Relaxed crystal structures

CsTaCl6 (R-3), relaxed in PBE:
{"group": "R-3", "cell": {"a": 10.126, "c": 9.154}, "sites": [["Ta", "3a", 0, 0, 0], ["Cs", "3b", 0, 0, 0.5], ["Cl", "18f", 0.1432, 0.2165, 0.1505]]}

TlTaCl6 (R-3), relaxed in PBE:
{"group": "R-3", "cell": {"a": 10.692, "c": 8.219}, "sites": [["Ta", "3a", 0, 0, 0], ["Tl", "3b", 0, 0, 0.5], ["Cl", "18f", 0.148, 0.201, 0.1682]]}

TlTaCl6 (R-3), relaxed in PBE:
{"group": "R-3", "cell": {"a": 6.954, "c": 19.116}, "sites": [["Ta", "3a", 0, 0, 0], ["Tl", "3b", 0, 0, 0.5], ["Cl", "18f", 0.2996, 0.2528, 0.0713]]}

TlTaCl6 (P312), relaxed in PBE:
{"group": "P312", "cell": {"a": 7.626, "c": 6.694}, "sites": [["Ta", "1a", 0, 0, 0], ["Tl", "1c", "1/3", "2/3", 0], ["Cl", "6l", 0.254, 0.0008, 0.2059]]}

TlTaCl6 (C2/c), relaxed in PBE:
{"group": "C2/c", "cell": {"a": 11.321, "b": 8.648, "c": 11.037, "beta": 90.17}, "sites": [["Ta", "4c", 0.25, 0.25, 0], ["Tl", "4e", 0, 1.0168, 0.25], ["Cl", "8f", 0.3343, 0.2069, 0.1938], ["Cl", "8f", 0.3218, 0.5099, 0.0013], ["Cl", "8f", 0.073, 0.3324, 0.0925]]}

CsTaBr6 (R-3), relaxed in PBE:
{"group": "R-3", "cell": {"a": 10.745, "c": 9.426}, "sites": [["Ta", "3a", 0, 0, 0], ["Cs", "3b", 0, 0, 0.5], ["Br", "18f", 0.1551, 0.2154, 0.1558]]}

RaTaCl7 (P312), relaxed in PBE:
{"group": "P312", "cell": {"a": 8.128, "c": 6.171}, "sites": [["Ta", "1a", 0, 0, 0], ["Ra", "1c", "1/3", "2/3", 0], ["Cl", "1d", "1/3", "2/3", 0.5], ["Cl", "6l", 0.2388, -0.0009, 0.2202]]}

TlTaCl6 (F-43m), relaxed in PBE:
{"group": "F-43m", "cell": {"a": 10.237}, "sites": [["Ta", "4a", 0, 0, 0], ["Tl", "4c", 0.25, 0.25, 0.25], ["Cl", "24f", 0.2316, 0, 0]]}

TlTaCl6 (P-3m1), relaxed in PBE:
{"group": "P-3m1", "cell": {"a": 7.644, "c": 7.989}, "sites": [["Ta", "1a", 0, 0, 0], ["Tl", "1b", 0, 0, 0.5], ["Cl", "6i", 0.1461, -0.1461, 0.1724]]}

TlTaCl6 (P-31c), relaxed in PBE:
{"group": "P-31c", "cell": {"a": 7.665, "c": 12.23}, "sites": [["Ta", "2c", "1/3", "2/3", 0.25], ["Tl", "2d", "2/3", "1/3", 0.25], ["Cl", "12i", 0.5862, 0.6676, 0.3626]]}
